Relaxed surfaces of Nb3Ir5 (P4/mmm)

Miller indices refer to the conventional cell with roughly a = 4.0 Å, c = 7.8 Å. A slab's termination, or an adsorbate's site, needn't be the most stable one. Unless it was free, the lattice is the bulk crystal's, which may come from another functional.

A (001) slab (5 Ir and 3 Nb atoms), relaxed in RPBE with the first 4 atoms held:
8
Lattice="3.9944 0 0 0 3.9944 0 0 0 20.7481" pbc="T T F"
Nb 0 0 6.241
Ir 1.997 1.997 6.209
Ir 1.997 0 8.081
Ir 0 1.997 8.081
Nb 0 0 10.134
Nb 1.997 1.997 10.155
Ir 1.997 0 11.991
Ir 0 1.997 11.991

A (001) slab with CO added as an adsorbate (1 C, 10 Ir, 6 Nb and 1 O atoms), relaxed in RPBE with the first 8 atoms held:
18
Lattice="3.9944 3.9944 0 -3.9944 3.9944 0 0 0 20.7481" pbc="T T F"
Ir 0 1.997 6.299
Ir -1.997 3.994 6.299
Ir 1.997 3.994 6.299
Ir 0 5.992 6.299
Nb 0 0 8.154
Nb -1.997 1.997 8.154
Nb 1.997 1.997 8.154
Nb 0 3.994 8.154
Ir 0.002 1.999 10.229
Ir -1.995 3.996 10.229
Ir 1.999 3.995 10.228
Ir 0.001 5.993 10.228
Nb 0.001 0.001 12.034
Nb 0.002 3.996 12.033
Ir -1.996 1.998 12.051
Ir 1.999 1.999 12.176
C -1.973 6.014 14.031
O -1.959 6.027 15.202
